Crystal record: Lu3O4I (P4/mmm)

Lu3O4I was derived from La3O4At (P4/mmm; itself a constructed crystal) by replacing La by Lu, then replacing At by I.

We optimised the atoms and lattice with plane-wave r2SCAN in VASP, keeping the symmetry. We then ran the hybrid HSE06 (VASP) on the result. For comparison we relaxed it with PBEsol (VASP) and the machine-learned potential PET-MAD-S 1.6.

Computing times, on virtual CPUs of a shared Intel Xeon server
Method | k-points | One run
r2SCAN (VASP) | 6×6×3 | 5 min on 1 CPU
PBEsol (VASP) | 6×6×3 | 2.3 min on 1 CPU
SCAN (VASP) | 6×6×3 | 5.2 min on 2 CPUs
mTASK (VASP) | 6×6×3 | 18 min on 1 CPU
DD-PBE0 (VASP) | 4×4×2 | 6.2 min on 16 CPUs
HSE06 (VASP) | 4×4×2 | 7.1 min on 16 CPUs
PET-MAD-S 1.6 | n/a | under 1 s on 1 CPU
One run is the wall time to compute the 8-atom cell from scratch, at fixed geometry with those k-points, plus any analysis of its bands, orbitals and charges, which differs between methods. One run of DD-PBE0 (VASP) leaves out the run for its permittivity.

Spin-orbit coupling is left out of the properties listed below, though the crystal holds I. The formation energy's elemental references include the I2 molecule.

The crystal is tetragonal, P4/mmm (No. 123), with a = 3.878 Å, c = 9.122 Å. Its sites are O 4i (0, 1/2, 0.148); Lu 1a (0, 0, 0), 2h (1/2, 1/2, 0.244); I 1b (0, 0, 1/2).

Property | Method and value
Band gap (eV) | r2SCAN gives 1.68, HSE06 gives 2.56, PBEsol gives 1.08
Formation energy (eV/atom) | r2SCAN gives −3.397, PBEsol gives −3.171
Volume per atom (Å³) | r2SCAN gives 17.15, PBEsol gives 16.64, PET-MAD-S 1.6 gives 16.63
Bulk modulus (GPa) | r2SCAN gives 69, PBEsol gives 70, PET-MAD-S 1.6 gives 82
Harmonic-mean electron mass (m_e) | r2SCAN gives 0.776, PBEsol gives 0.820
Harmonic-mean hole mass (m_e) | r2SCAN gives 1.17
Shear modulus (GPa) | r2SCAN gives 38, PBEsol gives 26, PET-MAD-S 1.6 gives 42
Highest TO phonon at Γ (cm⁻¹) | PBEsol gives 556, PET-MAD-S 1.6 gives 558

In r2SCAN the gap is direct; the valence edge is mainly O p.

At 0 K, PBEsol finds a vibration that is very soft or unstable.